Relaxed structures: Zn0.375Cd0.625Se/Zn0.0625Cd0.6875Mg0.25Se on InP(001)

Each layer is strained to the substrate's lattice, and an alloy is one quasirandom cell.

Bulk Zn0.0625Cd0.6875Mg0.25Se, strained in its (001) plane (11 Cd, 4 Mg, 16 Se and 1 Zn atoms), relaxed in r2SCAN+rVV10:
32
Lattice="8.3226 0 0 0 8.3226 0 0 0 12.5082" pbc="T T T"
Cd 4.197 0.052 0.738
Cd 8.292 0.032 0.759
Cd 8.301 4.122 0.777
Mg 4.214 4.159 0.757
Se 2.091 0.007 2.321
Se 2.152 4.153 2.275
Se 6.237 0.049 2.402
Se 6.192 4.093 2.361
Cd 2.139 2.093 3.923
Mg 6.239 2.081 3.935
Cd 2.114 6.227 3.92
Cd 6.209 6.221 3.913
Se 8.297 2.086 5.419
Se 4.236 2.067 5.526
Se 8.314 6.242 5.49
Se 4.17 6.227 5.596
Mg 4.165 0.012 7.054
Cd 8.272 0.032 7.071
Mg 4.165 4.117 7.053
Cd 8.274 4.135 7.068
Se 2.117 0.002 8.56
Se 2.116 4.154 8.551
Se 6.167 0.124 8.667
Se 6.172 4.05 8.657
Cd 6.229 6.246 10.121
Cd 2.094 2.082 10.17
Zn 6.217 2.095 10.151
Cd 2.101 6.236 10.154
Se 8.204 2.081 11.6
Se 4.274 2.155 11.659
Se 8.316 6.235 11.716
Se 4.175 6.208 11.768

A superlattice of the two layers (32 Cd, 6 Mg, 48 Se and 10 Zn atoms), relaxed in r2SCAN:
96
Lattice="8.3226 0 0 0 8.3226 0 0 0 36.7968" pbc="T T T"
Cd 4.162 0.058 0.811
Zn 8.319 0.079 0.766
Cd 4.163 4.105 0.82
Cd 8.32 4.121 0.794
Se 1.952 0.137 2.255
Se 6.369 0.129 2.263
Se 2.075 4.041 2.406
Se 6.248 4.046 2.413
Zn 2.041 2.044 3.816
Zn 6.283 2.043 3.815
Cd 2.034 6.296 3.756
Cd 6.293 6.295 3.77
Se 4.162 1.952 5.112
Se 0.001 2.076 5.24
Se 4.16 6.344 5.286
Se 0.006 6.234 5.413
Zn 4.164 0.03 6.646
Zn 0.004 0.031 6.651
Zn 0.005 4.116 6.671
Cd 4.164 4.099 6.667
Se 2.083 0.014 7.981
Se 6.247 0.013 7.981
Se 1.963 4.157 8.127
Se 6.367 4.156 8.126
Cd 2.027 2.03 9.661
Cd 6.301 2.03 9.662
Cd 2.03 6.301 9.668
Cd 6.299 6.301 9.669
Se 4.164 2.072 11.168
Se 4.164 6.247 11.216
Se 0.004 1.944 11.332
Se 0.004 6.382 11.378
Cd 4.165 0.025 12.805
Cd 0.005 4.142 12.778
Cd 4.161 4.133 12.782
Zn 0.011 0.031 12.856
Se 1.994 0.091 14.312
Se 6.342 0.096 14.303
Se 2.083 4.056 14.385
Se 6.244 4.053 14.378
Zn 2.071 2.054 15.792
Zn 6.259 2.054 15.79
Cd 2.073 6.255 15.829
Cd 6.256 6.256 15.809
Se 4.166 2.1 17.143
Se 0.003 2.069 17.162
Se 4.173 6.193 17.399
Se 8.318 6.235 17.417
Cd 4.173 0.065 18.831
Mg 4.172 4.08 18.802
Cd 8.315 0.072 18.893
Cd 8.318 4.071 18.898
Se 2.167 4.132 20.385
Se 6.158 4.063 20.411
Se 2.103 0.008 20.454
Se 6.223 0.069 20.483
Cd 2.135 2.093 22.048
Mg 6.216 2.09 22.016
Cd 2.121 6.211 22.019
Cd 6.208 6.208 21.952
Se 8.272 2.085 23.503
Se 4.243 2.078 23.623
Se 8.301 6.236 23.557
Se 4.192 6.235 23.67
Mg 4.19 0.017 25.12
Cd 8.279 0.024 25.146
Mg 4.189 4.136 25.119
Cd 8.281 4.137 25.147
Se 2.138 0.002 26.619
Se 2.137 4.155 26.607
Se 6.17 0.123 26.74
Se 6.174 4.057 26.726
Cd 2.113 2.085 28.229
Zn 6.212 2.102 28.21
Cd 2.119 6.234 28.212
Cd 6.21 6.247 28.195
Se 8.207 2.091 29.641
Se 4.28 2.158 29.744
Se 8.318 6.237 29.75
Se 4.171 6.181 29.857
Cd 4.197 0.039 31.312
Cd 8.28 0.034 31.289
Cd 8.285 4.132 31.32
Mg 4.197 4.143 31.374
Se 2.066 0.005 32.856
Se 2.108 4.167 32.852
Se 6.251 0.047 32.958
Se 6.212 4.125 32.951
Cd 2.06 2.082 34.459
Mg 6.273 2.081 34.468
Cd 2.046 6.253 34.481
Cd 6.27 6.251 34.522
Se 4.218 2.089 35.943
Se 8.277 1.995 36.038
Se 4.145 6.237 36.079
Se 0.011 6.356 36.179
